Relaxed structures: HfRh6Si4

In HfRh6Si4, one Rh atom in 18 (5-fold site) was replaced by Co, Ru or Ir. All runs used one cell of 33 atoms, in which the atoms and the lattice relaxed.

HfRh6Si4 (P-6m2), relaxed in r2SCAN:
{"group": "P-6m2", "cell": {"a": 6.937, "c": 3.695}, "sites": [["Hf", "1a", 0, 0, 0], ["Rh", "3j", 0.0653, 0.5327, 0], ["Rh", "3k", 0.3886, 0.1943, 0.5], ["Si", "1e", "2/3", "1/3", 0], ["Si", "3k", 0.1978, 0.3956, 0.5]]}

HfRh6Si4 (P-6m2), relaxed in PBEsol:
{"group": "P-6m2", "cell": {"a": 6.914, "c": 3.683}, "sites": [["Hf", "1a", 0, 0, 0], ["Rh", "3j", 0.0656, 0.5328, 0], ["Rh", "3k", 0.3893, 0.1947, 0.5], ["Si", "1e", "2/3", "1/3", 0], ["Si", "3k", 0.1975, 0.3951, 0.5]]}

HfRh6Si4 (P-6m2), relaxed in r2SCAN+rVV10:
{"group": "P-6m2", "cell": {"a": 6.92, "c": 3.688}, "sites": [["Hf", "1a", 0, 0, 0], ["Rh", "3j", 0.5327, 0.0653, 0], ["Rh", "3k", 0.1944, 0.3889, 0.5], ["Si", "1c", "1/3", "2/3", 0], ["Si", "3k", 0.3955, 0.1978, 0.5]]}

HfRh6Si4 (P-6m2), relaxed in HSE06:
{"group": "P-6m2", "cell": {"a": 6.925, "c": 3.668}, "sites": [["Hf", "1a", 0, 0, 0], ["Rh", "3j", 0.0653, 0.5327, 0], ["Rh", "3k", 0.3885, 0.1942, 0.5], ["Si", "1e", "2/3", "1/3", 0], ["Si", "3k", 0.1981, 0.3963, 0.5]]}

Co substituting for Rh (5-fold site) in HfRh6Si4 (P-6m2), 1 in 18, relaxed in r2SCAN:
33
Lattice="-3.4546 5.994 3.6808 -3.4634 -5.9988 3.6804 6.9183 0.0052 3.6808" pbc="T T T"
Co -1.396 -3.193 3.681
Rh 1.353 -3.186 3.687
Si -3.427 -2.02 3.681
Si 3.451 -1.995 3.691
Hf 0.039 0.015 3.672
Rh 3.46 0.393 3.683
Rh -2.065 2.801 3.678
Hf -3.448 5.953 3.69
Si -1.4 -4.783 5.48
Si 1.419 -4.814 5.527
Rh -3.447 -3.662 5.484
Rh 3.47 -3.652 5.547
Si -0.027 -2.389 5.485
Rh -4.907 -1.16 5.517
Rh -2.02 -1.183 5.495
Rh 2.006 -1.164 5.525
Si -2.04 1.173 5.515
Si 2.055 1.192 5.526
Si 4.874 1.186 5.521
Rh 0 2.336 5.532
Si 3.46 3.623 5.517
Rh -1.449 4.836 5.521
Rh 1.44 4.831 5.511
Rh 4.903 -1.177 5.558
Si -4.862 1.213 5.557
Si -3.475 3.599 5.562
Rh -1.4 -3.202 7.348
Rh 1.379 -3.185 7.357
Si -3.465 -1.996 7.351
Hf 0.02 -0.011 7.361
Rh -3.483 0.416 7.355
Rh 3.448 0.399 7.366
Rh 2.074 2.814 7.375

Co substituting for Rh (5-fold site) in HfRh6Si4 (P-6m2), 1 in 18, relaxed in PBEsol:
33
Lattice="-3.4437 5.9744 3.6689 -3.4519 -5.9789 3.6685 6.8958 0.0048 3.6689" pbc="T T T"
Co -1.39 -3.184 3.669
Rh 1.352 -3.178 3.673
Si -3.414 -2.015 3.669
Si 3.44 -1.989 3.678
Hf 0.032 0.013 3.661
Rh 3.447 0.394 3.669
Rh -2.061 2.792 3.668
Hf -3.439 5.94 3.677
Si -1.398 -4.769 5.461
Si 1.416 -4.8 5.507
Rh -3.438 -3.646 5.471
Rh 3.457 -3.638 5.527
Si -0.025 -2.378 5.465
Rh -4.886 -1.158 5.498
Rh -2.016 -1.179 5.48
Rh 2.004 -1.163 5.509
Rh 4.883 -1.174 5.535
Si -4.849 1.207 5.541
Si -2.031 1.169 5.499
Si 2.046 1.185 5.507
Si 4.859 1.181 5.503
Rh 0.001 2.333 5.511
Si -3.465 3.591 5.545
Si 3.449 3.615 5.5
Rh -1.441 4.818 5.503
Rh 1.433 4.812 5.495
Rh -1.391 -3.19 7.324
Rh 1.375 -3.177 7.333
Si -3.454 -1.989 7.328
Hf 0.017 -0.009 7.338
Rh -3.468 0.414 7.333
Rh 3.439 0.398 7.342
Rh 2.067 2.8 7.351

Co substituting for Rh (5-fold site) in HfRh6Si4 (P-6m2), 1 in 18, relaxed in r2SCAN+rVV10:
33
Lattice="-3.446 5.9791 3.673 -3.4549 -5.984 3.6726 6.9011 0.0052 3.673" pbc="T T T"
Co -1.393 -3.185 3.673
Rh 1.351 -3.178 3.679
Si -3.418 -2.016 3.673
Si 3.442 -1.99 3.683
Hf 0.038 0.016 3.664
Rh 3.451 0.392 3.675
Rh -2.06 2.794 3.671
Hf -3.441 5.938 3.682
Si -1.396 -4.771 5.468
Si 1.416 -4.802 5.515
Rh -3.439 -3.652 5.473
Rh 3.461 -3.642 5.535
Si -0.027 -2.383 5.472
Rh -4.893 -1.158 5.505
Rh -2.016 -1.181 5.484
Rh 2.002 -1.162 5.514
Rh 4.889 -1.175 5.545
Si -4.85 1.21 5.546
Si -2.034 1.17 5.504
Si 2.05 1.188 5.514
Si 4.862 1.183 5.509
Rh 0 2.332 5.52
Si 3.451 3.615 5.505
Rh -1.444 4.823 5.509
Rh 1.436 4.818 5.499
Si -3.467 3.59 5.551
Rh -1.396 -3.194 7.332
Rh 1.375 -3.177 7.341
Si -3.456 -1.991 7.335
Hf 0.019 -0.011 7.346
Rh -3.473 0.414 7.34
Rh 3.439 0.398 7.35
Rh 2.068 2.806 7.359

Co substituting for Rh (5-fold site) in HfRh6Si4 (P-6m2), 1 in 18, relaxed in HSE06:
33
Lattice="-3.4481 5.9883 3.6467 -3.4618 -5.9959 3.6464 6.91 0.008 3.6467" pbc="T T T"
Co -1.386 -3.197 3.647
Si -3.429 -2.017 3.647
Hf 0.045 0.027 3.639
Rh -2.057 2.795 3.642
Rh 2.059 2.788 3.628
Rh 1.348 -3.183 3.655
Si 3.45 -1.991 3.662
Rh 3.461 0.392 3.651
Hf -3.449 5.935 3.654
Si -1.398 -4.783 5.427
Rh -3.444 -3.662 5.421
Si -0.029 -2.387 5.434
Rh -2.019 -1.184 5.438
Si 1.412 -4.809 5.478
Rh 3.464 -3.648 5.502
Rh -4.904 -1.161 5.467
Rh 2.002 -1.16 5.473
Rh 4.898 -1.174 5.518
Si -4.857 1.21 5.506
Si -2.039 1.174 5.462
Si 2.058 1.196 5.477
Si 4.866 1.188 5.47
Rh 0.002 2.334 5.486
Si -3.467 3.595 5.513
Si 3.455 3.616 5.463
Rh -1.443 4.831 5.47
Rh 1.441 4.828 5.454
Rh 1.369 -3.179 7.288
Si -3.46 -2 7.278
Hf 0.018 -0.01 7.293
Rh -3.479 0.416 7.285
Rh 3.438 0.404 7.298
Rh 2.077 2.82 7.313

Ru substituting for Rh (5-fold site) in HfRh6Si4 (P-6m2), 1 in 18, relaxed in r2SCAN:
33
Lattice="-3.4871 6.0017 3.7035 -3.4536 -5.9818 3.7026 6.9411 -0.0191 3.7035" pbc="T T T"
Hf -3.4 -5.938 3.713
Ru -1.385 -3.188 3.703
Si -3.45 -1.996 3.703
Hf -0.011 -0.068 3.692
Rh 3.459 0.385 3.703
Rh -2.091 2.813 3.704
Rh 2.068 2.801 3.728
Si -0.013 3.997 3.714
Rh 3.483 -3.666 5.537
Rh 4.919 -1.177 5.535
Si -4.873 1.217 5.55
Si -3.495 3.614 5.546
Si -1.39 -4.781 5.563
Si 1.429 -4.805 5.559
Rh -3.461 -3.651 5.575
Si -0.003 -2.389 5.56
Rh -2.024 -1.163 5.572
Rh 2.023 -1.175 5.554
Rh -4.912 -1.144 5.555
Si -2.064 1.185 5.551
Si 2.049 1.173 5.551
Si 4.877 1.173 5.555
Rh -0.014 2.325 5.553
Si 3.463 3.622 5.559
Rh -1.468 4.836 5.555
Rh 1.433 4.833 5.557
Rh 1.405 -3.191 7.406
Hf 0.009 -0.005 7.406
Rh -3.47 0.408 7.407
Rh 3.467 0.38 7.406
Rh -2.087 2.802 7.406
Rh 2.063 2.791 7.382
Si -0.014 3.996 7.396

Ru substituting for Rh (5-fold site) in HfRh6Si4 (P-6m2), 1 in 18, relaxed in PBEsol:
33
Lattice="-3.4739 5.9816 3.6915 -3.4429 -5.9632 3.6908 6.9172 -0.0177 3.6915" pbc="T T T"
Hf -3.403 -5.929 3.7
Ru -1.379 -3.179 3.691
Si -3.44 -1.989 3.691
Hf -0.01 -0.051 3.682
Rh 3.448 0.385 3.691
Rh -2.083 2.803 3.692
Rh 2.063 2.79 3.713
Si -0.012 3.984 3.7
Si -1.389 -4.77 5.543
Si 1.425 -4.792 5.541
Rh 3.471 -3.651 5.522
Si -0.002 -2.376 5.54
Rh 2.02 -1.173 5.536
Rh 4.899 -1.175 5.519
Rh -4.891 -1.144 5.537
Si -4.86 1.208 5.533
Si -2.055 1.18 5.533
Si 2.041 1.168 5.534
Si 4.862 1.169 5.537
Rh -0.012 2.322 5.535
Si -3.48 3.607 5.531
Si 3.452 3.613 5.54
Rh -1.457 4.817 5.537
Rh 1.427 4.814 5.539
Rh -3.45 -3.636 5.554
Rh -2.02 -1.162 5.552
Rh 1.398 -3.182 7.382
Hf 0.004 -0.002 7.382
Rh -3.456 0.406 7.383
Rh 3.455 0.381 7.382
Rh -2.079 2.79 7.382
Rh 2.059 2.783 7.361
Si -0.013 3.982 7.374

Ru substituting for Rh (5-fold site) in HfRh6Si4 (P-6m2), 1 in 18, relaxed in r2SCAN+rVV10:
33
Lattice="-3.4783 5.9868 3.6957 -3.4452 -5.9672 3.6949 6.9239 -0.0189 3.6957" pbc="T T T"
Hf -3.396 -5.926 3.705
Ru -1.381 -3.18 3.695
Si -3.442 -1.991 3.695
Hf -0.011 -0.063 3.685
Rh 3.451 0.384 3.695
Rh -2.085 2.806 3.696
Rh 2.063 2.793 3.72
Si -0.013 3.987 3.705
Si 1.425 -4.794 5.547
Rh 3.474 -3.656 5.526
Si -0.003 -2.382 5.548
Rh 2.019 -1.173 5.542
Rh 4.905 -1.175 5.524
Rh -4.898 -1.142 5.544
Si -4.861 1.213 5.538
Si -2.059 1.182 5.539
Si 2.044 1.17 5.54
Si 4.865 1.17 5.543
Rh -0.014 2.321 5.541
Si -3.486 3.606 5.535
Si 3.454 3.613 5.547
Rh -1.462 4.823 5.543
Rh 1.429 4.82 5.546
Si -1.387 -4.77 5.551
Rh -3.453 -3.641 5.562
Rh -2.02 -1.161 5.56
Rh 1.401 -3.183 7.391
Hf 0.007 -0.004 7.391
Rh -3.46 0.406 7.392
Rh 3.458 0.379 7.391
Rh -2.081 2.795 7.39
Rh 2.058 2.785 7.367
Si -0.013 3.986 7.381

Ru substituting for Rh (5-fold site) in HfRh6Si4 (P-6m2), 1 in 18, relaxed in HSE06:
33
Lattice="-3.4812 5.9897 3.6765 -3.4461 -5.9688 3.6756 6.9278 -0.02 3.6765" pbc="T T T"
Hf -3.397 -5.923 3.685
Ru -1.381 -3.182 3.676
Si -3.44 -1.993 3.676
Hf -0.015 -0.065 3.667
Rh -3.467 0.399 3.677
Rh 3.452 0.385 3.674
Rh -2.088 2.808 3.679
Rh 2.066 2.794 3.706
Si -0.014 3.989 3.687
Si -1.385 -4.768 5.523
Si 1.424 -4.793 5.517
Rh 3.477 -3.66 5.494
Rh -3.454 -3.643 5.536
Si -0.003 -2.389 5.519
Rh -2.019 -1.16 5.534
Rh 2.019 -1.173 5.513
Rh 4.91 -1.175 5.492
Rh -4.902 -1.141 5.515
Si -4.86 1.219 5.509
Si -2.064 1.184 5.511
Si 2.05 1.171 5.51
Si 4.864 1.172 5.515
Rh -0.015 2.319 5.513
Si -3.49 3.604 5.505
Si 3.458 3.609 5.519
Rh -1.465 4.826 5.515
Rh 1.43 4.823 5.517
Rh -2.085 2.794 7.35
Rh 2.061 2.784 7.323
Si -0.015 3.987 7.342
Rh 1.403 -3.186 7.351
Hf 0.009 -0.004 7.352
Rh -3.462 0.41 7.355

Ir substituting for Rh (5-fold site) in HfRh6Si4 (P-6m2), 1 in 18, relaxed in r2SCAN:
33
Lattice="-3.4762 6.0074 3.7016 -3.4644 -6.0006 3.7015 6.9407 -0.0068 3.7016" pbc="T T T"
Hf -3.467 -5.988 3.706
Ir -1.388 -3.199 3.702
Hf -0.012 -0.004 3.697
Rh 3.475 0.388 3.701
Rh -2.075 2.804 3.702
Rh 2.07 2.8 3.716
Si -0.005 4.002 3.708
Rh 3.477 -3.669 5.544
Rh 2.02 -1.169 5.544
Rh 4.918 -1.171 5.546
Si -4.882 1.195 5.542
Si -2.053 1.182 5.548
Si -3.475 3.631 5.541
Rh 1.444 4.838 5.55
Si -1.406 -4.813 5.563
Si 1.426 -4.82 5.557
Rh -3.468 -3.667 5.558
Si 0.001 -2.377 5.563
Rh -4.919 -1.158 5.56
Rh -2.025 -1.17 5.561
Si 2.056 1.181 5.551
Si 4.876 1.185 5.552
Rh -0.004 2.332 5.555
Si 3.469 3.63 5.553
Rh -1.457 4.842 5.552
Rh 1.398 -3.194 7.402
Si 3.465 -2.001 7.403
Hf 0 0 7.403
Rh -3.459 0.397 7.402
Rh 3.466 0.387 7.404
Rh -2.073 2.797 7.405
Rh 2.075 2.808 7.389
Si -0.003 4.004 7.397

Ir substituting for Rh (5-fold site) in HfRh6Si4 (P-6m2), 1 in 18, relaxed in PBEsol:
33
Lattice="-3.4641 5.9874 3.6899 -3.4532 -5.9811 3.6899 6.9173 -0.0063 3.6899" pbc="T T T"
Hf -3.453 -5.969 3.693
Ir -1.383 -3.189 3.69
Hf -0.011 -0.007 3.687
Rh 3.462 0.388 3.69
Rh -2.069 2.795 3.69
Rh 2.064 2.791 3.704
Si -0.004 3.989 3.696
Si -1.403 -4.8 5.548
Si 1.422 -4.805 5.539
Rh -3.456 -3.651 5.541
Rh 3.465 -3.653 5.527
Si 0.002 -2.366 5.547
Rh -4.898 -1.157 5.542
Rh -2.021 -1.168 5.542
Rh 2.017 -1.167 5.528
Rh 4.898 -1.169 5.529
Si -4.868 1.188 5.522
Si -2.045 1.178 5.53
Si 2.046 1.176 5.534
Si 4.864 1.179 5.535
Rh -0.004 2.328 5.537
Si -3.462 3.622 5.522
Si 3.458 3.621 5.536
Rh -1.447 4.823 5.535
Rh 1.436 4.82 5.533
Rh 1.392 -3.186 7.379
Si 3.451 -1.992 7.38
Hf -0.002 0.001 7.38
Rh -3.449 0.397 7.378
Rh 3.455 0.387 7.38
Rh -2.068 2.789 7.381
Rh 2.068 2.798 7.366
Si -0.003 3.99 7.374

Ir substituting for Rh (5-fold site) in HfRh6Si4 (P-6m2), 1 in 18, relaxed in r2SCAN+rVV10:
33
Lattice="-3.4675 5.9925 3.6938 -3.4559 -5.9858 3.6937 6.9234 -0.0067 3.6938" pbc="T T T"
Hf -3.457 -5.973 3.698
Ir -1.385 -3.191 3.694
Hf -0.012 -0.005 3.69
Rh 3.466 0.387 3.693
Rh -2.069 2.797 3.694
Rh 2.065 2.793 3.708
Si -0.005 3.992 3.7
Si 1.422 -4.808 5.545
Rh -3.459 -3.656 5.547
Rh 3.468 -3.659 5.532
Rh -4.905 -1.156 5.549
Rh -2.021 -1.168 5.549
Rh 2.016 -1.166 5.533
Rh 4.904 -1.168 5.535
Si -4.87 1.191 5.53
Si -2.048 1.179 5.536
Si 2.05 1.178 5.54
Si 4.865 1.182 5.541
Rh -0.004 2.327 5.543
Si -3.466 3.622 5.529
Si 3.461 3.621 5.542
Rh -1.452 4.829 5.541
Rh 1.439 4.825 5.538
Si -1.403 -4.802 5.552
Si 0.001 -2.371 5.551
Rh 1.395 -3.187 7.386
Si 3.456 -1.995 7.387
Hf 0 0 7.387
Rh -3.451 0.396 7.386
Rh 3.457 0.386 7.389
Rh -2.068 2.791 7.389
Rh 2.069 2.801 7.373
Si -0.003 3.994 7.381

Ir substituting for Rh (5-fold site) in HfRh6Si4 (P-6m2), 1 in 18, relaxed in HSE06:
33
Lattice="-3.4698 5.9943 3.6765 -3.4562 -5.9863 3.6763 6.9261 -0.0078 3.6765" pbc="T T T"
Hf -3.456 -5.97 3.68
Ir -1.385 -3.191 3.676
Hf -0.014 -0.008 3.673
Rh 3.471 0.385 3.676
Rh -2.068 2.796 3.677
Rh 2.063 2.792 3.694
Si -0.005 3.992 3.684
Si -1.399 -4.801 5.53
Si 1.42 -4.805 5.519
Rh -3.46 -3.659 5.519
Rh 3.471 -3.661 5.505
Si 0.001 -2.375 5.528
Rh -4.909 -1.155 5.525
Rh -2.02 -1.167 5.524
Rh 2.015 -1.166 5.504
Rh 4.909 -1.169 5.51
Si -4.868 1.195 5.501
Si -2.055 1.181 5.51
Si 2.055 1.18 5.513
Si 4.863 1.183 5.515
Rh -0.005 2.324 5.52
Si -3.468 3.62 5.5
Si 3.462 3.616 5.516
Rh -1.452 4.83 5.515
Rh 1.441 4.829 5.509
Rh 2.07 2.804 7.335
Si -0.003 3.995 7.345
Rh 1.395 -3.184 7.352
Si 3.456 -1.995 7.353
Hf 0.003 -0.002 7.353
Rh -3.453 0.399 7.351
Rh 3.456 0.384 7.354
Rh -2.072 2.791 7.355
